Relaxed structures: P42/mnm GeO2(100) on I-42d AgAlTe2(110)

4 cells of GeO2(100) on 1 of AgAlTe2(110), with [01-2] along [1-11]; the film is strained by +4.6% and +1.9% in the plane and −3.1% along its normal. The learned potential PET-MAD placed the film on the substrate, for up to three pairs of terminations. DFT then relaxed up to 6 Å on each side of the interface, with the rest of the substrate held and the rest of the film rigid, and the same atoms of each slab alone.

The interface (9 Ag, 9 Al, 32 Ge, 64 O and 18 Te atoms), relaxed in r2SCAN+rVV10:
132
Lattice="7.5008 0 0 -2.1458 7.1874 0 0 0 50.4" pbc="T T F"
Te 0.201 2.845 6.679
Te 2.62 6.291 7.326
Ag 7.16 0.499 7.947
Al 2.142 3.804 7.94
Ag -0.656 3.458 9.228
Te 3.977 2.705 9.416
Al 3.734 0.082 9.504
Te -0.849 6.293 9.651
Te 2.865 6.362 11.64
Al 0 0 11.73
Ag 2.677 3.594 11.73
Te 0.079 2.622 11.821
Te -0.994 6.216 13.88
Ag 3.75 0 13.971
Al -1.073 3.594 13.971
Te 3.938 2.768 14.062
Te 0.187 2.768 16.121
Ag 0 0 16.212
Al 2.677 3.594 16.212
Te 2.756 6.216 16.303
Te 3.829 2.622 18.362
Al 3.75 0 18.453
Ag -1.073 3.594 18.453
Te -0.886 6.362 18.544
Ag 2.543 3.544 20.632
Te 2.871 6.319 20.587
Al -2.127 7.149 20.712
Te -0.035 2.589 20.859
Te -0.812 6.219 22.793
Ag 4.061 0.248 22.92
Al 6.334 3.614 23.014
Te 3.801 2.963 23.056
Ag 4.646 6.983 24.39
Te 0.012 2.448 25.05
Te 2.275 6.069 25.298
Al 2.636 3.148 25.441
O 3.482 1.802 26.308
O -0.384 5.194 26.875
O 4.933 6.821 26.905
O 2.078 3.575 27.11
Ge 3.231 7.003 27.643
Ge 0.378 3.769 27.686
Ge 5.66 5.51 27.84
Ge 2.754 1.866 27.904
O 3.444 0.241 28.521
O 0.999 1.937 28.5
O 6.093 3.746 28.51
O 3.788 5.487 28.584
O 6.009 1.095 28.958
O 3.632 2.904 29.098
O 1.179 4.755 29.105
O -1.162 6.514 29.169
Ge 0.241 0.927 29.878
Ge 5.349 2.698 29.879
Ge 2.936 4.522 29.912
Ge 0.574 6.36 29.915
O -0.433 2.508 30.703
O 2.28 6.134 30.735
O 1.994 0.751 30.752
O 4.664 4.303 30.757
O 4.542 1.609 31.179
O 2.113 3.416 31.185
O -0.284 5.216 31.207
O 4.786 7.013 31.173
Ge 5.232 0.038 32.032
Ge 2.82 1.835 32.032
Ge 0.408 3.632 32.032
Ge 5.497 5.429 32.032
O 3.518 0.259 32.89
O 1.107 2.056 32.89
O 6.196 3.853 32.89
O 3.784 5.65 32.89
O 6.063 1.158 33.309
O 3.651 2.955 33.309
O 1.239 4.751 33.309
O -1.172 6.548 33.309
Ge 0.276 0.936 34.165
Ge 5.365 2.733 34.165
Ge 2.954 4.53 34.165
Ge 0.542 6.327 34.165
O 1.989 0.716 35.021
O -0.423 2.513 35.021
O 4.666 4.309 35.021
O 2.255 6.106 35.021
O 4.534 1.615 35.441
O 2.122 3.412 35.441
O -0.29 5.209 35.441
O 4.799 7.006 35.441
Ge 5.232 0.038 36.297
Ge 2.82 1.835 36.297
Ge 0.408 3.632 36.297
Ge 5.497 5.429 36.297
O 3.518 0.259 37.155
O 1.107 2.056 37.155
O 6.196 3.853 37.155
O 3.784 5.65 37.155
O 6.063 1.158 37.574
O 3.651 2.955 37.574
O 1.239 4.751 37.574
O -1.172 6.548 37.574
Ge 0.276 0.936 38.43
Ge 5.365 2.733 38.43
Ge 2.954 4.53 38.43
Ge 0.542 6.327 38.43
O 1.983 0.712 39.29
O -0.429 2.509 39.29
O 4.66 4.306 39.29
O 2.249 6.102 39.29
O 4.529 1.612 39.707
O 2.117 3.409 39.707
O -0.294 5.206 39.707
O 4.795 7.002 39.707
Ge 5.233 0.039 40.558
Ge 2.821 1.836 40.558
Ge 0.41 3.633 40.558
Ge 5.499 5.429 40.558
O 3.496 0.226 41.395
O 1.084 2.023 41.395
O 6.173 3.82 41.395
O 3.762 5.617 41.395
O 5.982 1.042 41.913
O 3.57 2.839 41.913
O 1.159 4.636 41.913
O -1.253 6.433 41.913
Ge 0.33 1.014 42.708
Ge 5.419 2.81 42.708
Ge 3.007 4.607 42.708
Ge 0.595 6.404 42.708
O 1.828 0.508 43.663
O -0.584 2.305 43.663
O 4.505 4.102 43.663
O 2.093 5.899 43.663

The strained slab of P42/mnm GeO2(100) alone (32 Ge and 64 O atoms), relaxed in r2SCAN+rVV10:
96
Lattice="7.5008 0 0 -2.1458 7.1874 0 0 0 30.24" pbc="T T F"
O 4.394 1.418 6.688
O 1.982 3.215 6.689
O -0.429 5.012 6.688
O 4.659 6.809 6.688
Ge 5.307 0.129 7.645
Ge 2.896 1.926 7.645
Ge 0.484 3.723 7.645
Ge 5.573 5.519 7.644
O 3.455 0.162 8.443
O 1.042 1.958 8.443
O 6.133 3.757 8.444
O 3.721 5.552 8.443
O 6.059 1.141 8.957
O 3.648 2.937 8.958
O 1.236 4.734 8.958
O -1.177 6.529 8.959
Ge 0.293 0.953 9.795
Ge 5.383 2.75 9.795
Ge 2.971 4.546 9.795
Ge 0.56 6.344 9.795
O 2 0.728 10.647
O -0.412 2.525 10.647
O 4.677 4.321 10.648
O 2.266 6.116 10.649
O 4.544 1.626 11.063
O 2.131 3.421 11.062
O -0.279 5.219 11.063
O 4.81 7.015 11.063
Ge 5.248 0.053 11.922
Ge 2.837 1.85 11.922
Ge 0.425 3.647 11.922
Ge 5.514 5.443 11.922
O 3.535 0.274 12.779
O 1.123 2.071 12.779
O 6.212 3.868 12.779
O 3.801 5.664 12.779
O 6.079 1.172 13.198
O 3.668 2.969 13.198
O 1.256 4.766 13.198
O -1.156 6.563 13.198
Ge 0.293 0.951 14.054
Ge 5.382 2.748 14.054
Ge 2.971 4.545 14.054
Ge 0.559 6.342 14.054
O 2.006 0.73 14.911
O -0.406 2.527 14.911
O 4.683 4.324 14.911
O 2.271 6.121 14.911
O 4.55 1.63 15.331
O 2.138 3.427 15.331
O -0.273 5.224 15.331
O 4.816 7.021 15.331
Ge 5.248 0.053 16.187
Ge 2.837 1.85 16.187
Ge 0.425 3.647 16.187
Ge 5.514 5.443 16.187
O 3.535 0.274 17.044
O 1.123 2.071 17.044
O 6.212 3.868 17.044
O 3.801 5.664 17.044
O 6.079 1.172 17.463
O 3.668 2.969 17.463
O 1.256 4.766 17.463
O -1.156 6.563 17.463
Ge 0.293 0.951 18.319
Ge 5.382 2.748 18.319
Ge 2.971 4.545 18.319
Ge 0.559 6.342 18.319
O 2 0.727 19.179
O -0.412 2.523 19.179
O 4.677 4.32 19.179
O 2.265 6.117 19.179
O 4.546 1.627 19.596
O 2.134 3.424 19.596
O -0.278 5.22 19.596
O 4.812 7.017 19.596
Ge 5.25 0.054 20.447
Ge 2.838 1.851 20.447
Ge 0.426 3.647 20.447
Ge 5.516 5.444 20.447
O 3.513 0.241 21.284
O 1.101 2.038 21.284
O 6.19 3.835 21.284
O 3.779 5.631 21.284
O 5.999 1.057 21.802
O 3.587 2.854 21.802
O 1.175 4.65 21.802
O -1.236 6.447 21.802
Ge 0.346 1.028 22.597
Ge 5.435 2.825 22.597
Ge 3.024 4.622 22.597
Ge 0.612 6.419 22.597
O 1.844 0.523 23.552
O -0.567 2.32 23.552
O 4.522 4.117 23.552
O 2.11 5.914 23.552
